Relaxed structures: Fm-3m Rb2S(111) on P63/mmc InSe(0001)

4 cells of Rb2S(111) on 7 of InSe(0001), with [01-1] along [5-4-10]; the film is strained by −2.4% and −2.4% in the plane and +2.4% along its normal. The learned potential PET-MAD placed the film on the substrate, for up to three pairs of terminations. DFT then relaxed up to 6 Å on each side of the interface, with the rest of the substrate held and the rest of the film rigid, and the same atoms of each slab alone.

The interface (42 In, 40 Rb, 20 S and 42 Se atoms), relaxed in r2SCAN+rVV10:
144
Lattice="-2.0128 10.4589 0 -8.0513 -6.9726 0 0 0 60.48" pbc="T T F"
Se -8.045 -4.643 7.107
Se -6.032 -1.156 7.107
Se -2.006 -1.156 7.107
Se -8.045 2.33 7.107
Se -4.019 2.33 7.107
Se -6.032 5.816 7.107
Se -2.006 5.816 7.107
In -8.045 -2.317 8.376
In -4.02 -2.317 8.376
In -6.033 1.17 8.376
In -2.007 1.17 8.376
In -8.045 4.656 8.376
In -4.02 4.656 8.376
In -2.007 8.142 8.376
In -8.051 -2.324 11.174
In -4.026 -2.324 11.174
In -6.038 1.162 11.174
In -2.013 1.162 11.174
In -8.051 4.648 11.174
In -4.026 4.648 11.174
In -2.013 8.135 11.174
Se -8.051 -4.648 12.441
Se -6.038 -1.162 12.441
Se -2.013 -1.162 12.441
Se -8.051 2.324 12.441
Se -4.026 2.324 12.441
Se -6.038 5.811 12.441
Se -2.013 5.811 12.441
Se -8.051 -2.324 15.571
Se -4.026 -2.324 15.571
Se -6.038 1.162 15.571
Se -2.013 1.162 15.571
Se -8.051 4.648 15.571
Se -4.026 4.648 15.571
Se -2.013 8.135 15.571
In -8.051 -4.648 16.838
In -6.038 -1.162 16.838
In -2.013 -1.162 16.838
In -8.051 2.324 16.838
In -4.026 2.324 16.838
In -6.038 5.811 16.838
In -2.013 5.811 16.838
In -8.051 -4.648 19.629
In -6.038 -1.162 19.629
In -2.013 -1.162 19.629
In -8.051 2.324 19.629
In -4.026 2.324 19.629
In -6.038 5.811 19.629
In -2.013 5.811 19.629
Se -8.051 -2.324 20.897
Se -4.026 -2.324 20.897
Se -6.038 1.162 20.897
Se -2.013 1.162 20.897
Se -8.051 4.648 20.897
Se -4.026 4.648 20.897
Se -2.013 8.135 20.897
Se -8.051 -4.648 24.026
Se -6.038 -1.162 24.026
Se -2.013 -1.162 24.026
Se -8.051 2.324 24.026
Se -4.026 2.324 24.026
Se -6.038 5.811 24.026
Se -2.013 5.811 24.026
In -8.051 -2.319 25.278
In -4.028 -2.326 25.286
In -6.039 1.162 25.295
In -2.017 1.16 25.277
In -8.047 4.646 25.278
In -4.023 4.648 25.286
In -2.013 8.137 25.286
In -8.057 -2.292 28.061
In -4.018 -2.323 28.078
In -2.036 1.139 28.059
In -6.038 1.159 28.096
In -8.016 4.637 28.061
In -4.031 4.651 28.077
In -2.01 8.125 28.077
Se -8.05 -4.65 29.257
Se -6.041 -1.169 29.368
Se -2.004 -1.166 29.371
Se -8.052 2.328 29.366
Se -4.019 2.32 29.364
Se -6.037 5.815 29.376
Se -2.017 5.804 29.374
Rb -3.981 -1.18 32.485
Rb -9.02 0.553 32.484
Rb -4.993 4.059 32.485
Rb -8.008 -4.671 32.68
S -4.977 -4.077 33.799
S -0.965 -0.619 33.798
S -5.998 1.144 33.76
S -1.984 4.632 33.799
Rb -7.001 -1.741 34.945
Rb -2.998 1.711 34.945
Rb -7.994 3.455 34.941
Rb -3.983 6.95 34.955
Rb -4.987 -4.091 37.147
Rb -0.961 -0.608 37.148
Rb -5.995 1.138 37.142
Rb -1.97 4.623 37.146
S -7.001 -1.768 38.344
S -2.975 1.718 38.344
S -8.007 3.461 38.344
S -3.982 6.948 38.344
Rb -8.007 -4.673 39.519
Rb -3.981 -1.187 39.519
Rb -9.013 0.557 39.519
Rb -4.988 4.043 39.519
Rb -7.001 -1.766 41.737
Rb -2.975 1.721 41.737
Rb -8.007 3.464 41.737
Rb -3.982 6.95 41.737
S -8.007 -4.673 42.908
S -3.982 -1.187 42.908
S -9.014 0.556 42.908
S -4.988 4.042 42.908
Rb -4.987 -4.092 44.083
Rb -0.962 -0.606 44.083
Rb -5.994 1.138 44.083
Rb -1.968 4.624 44.083
Rb -8.007 -4.671 46.301
Rb -3.982 -1.184 46.301
Rb -9.014 0.559 46.301
Rb -4.988 4.045 46.301
S -4.988 -4.092 47.473
S -0.962 -0.606 47.473
S -5.994 1.137 47.473
S -1.969 4.623 47.473
Rb -7 -1.768 48.647
Rb -2.975 1.719 48.647
Rb -8.007 3.462 48.647
Rb -3.981 6.948 48.647
Rb -4.99 -4.088 50.847
Rb -0.964 -0.601 50.847
Rb -5.996 1.142 50.847
Rb -1.97 4.628 50.847
S -7.008 -1.759 52.06
S -2.983 1.728 52.06
S -8.015 3.471 52.06
S -3.989 6.957 52.06
Rb -8.009 -4.671 53.318
Rb -3.983 -1.185 53.318
Rb -9.016 0.559 53.318
Rb -4.99 4.045 53.318

The strained slab of Fm-3m Rb2S(111) alone (40 Rb and 20 S atoms), relaxed in r2SCAN+rVV10:
60
Lattice="-2.0128 10.4589 0 -8.0513 -6.9726 0 0 0 34.56" pbc="T T F"
Rb -8.006 -4.675 6.939
Rb -3.979 -1.189 6.933
Rb -9.012 0.554 6.934
Rb -4.986 4.042 6.935
S -4.986 -4.093 8.128
S -0.96 -0.609 8.127
S -5.992 1.136 8.125
S -1.968 4.622 8.128
Rb -6.999 -1.768 9.343
Rb -2.973 1.716 9.342
Rb -8.005 3.459 9.342
Rb -3.98 6.946 9.347
Rb -4.984 -4.094 11.521
Rb -0.959 -0.608 11.521
Rb -5.991 1.135 11.519
Rb -1.965 4.622 11.52
S -6.997 -1.77 12.714
S -2.971 1.716 12.714
S -8.003 3.459 12.714
S -3.978 6.946 12.714
Rb -8.003 -4.675 13.889
Rb -3.977 -1.189 13.889
Rb -9.009 0.555 13.889
Rb -4.984 4.041 13.889
Rb -6.997 -1.767 16.107
Rb -2.972 1.719 16.107
Rb -8.004 3.462 16.107
Rb -3.978 6.948 16.107
S -8.003 -4.675 17.279
S -3.978 -1.189 17.279
S -9.01 0.554 17.279
S -4.984 4.04 17.279
Rb -4.984 -4.094 18.453
Rb -0.958 -0.607 18.453
Rb -5.99 1.136 18.453
Rb -1.965 4.622 18.453
Rb -8.004 -4.673 20.671
Rb -3.978 -1.186 20.671
Rb -9.01 0.557 20.671
Rb -4.984 4.043 20.671
S -4.984 -4.094 21.843
S -0.959 -0.608 21.843
S -5.991 1.135 21.843
S -1.965 4.621 21.843
Rb -6.997 -1.77 23.017
Rb -2.971 1.717 23.017
Rb -8.003 3.46 23.017
Rb -3.977 6.946 23.017
Rb -4.986 -4.09 25.217
Rb -0.96 -0.603 25.217
Rb -5.992 1.14 25.217
Rb -1.967 4.626 25.217
S -7.005 -1.761 26.43
S -2.979 1.726 26.43
S -8.011 3.469 26.43
S -3.985 6.955 26.43
Rb -8.005 -4.673 27.688
Rb -3.98 -1.187 27.688
Rb -9.012 0.556 27.688
Rb -4.986 4.043 27.688
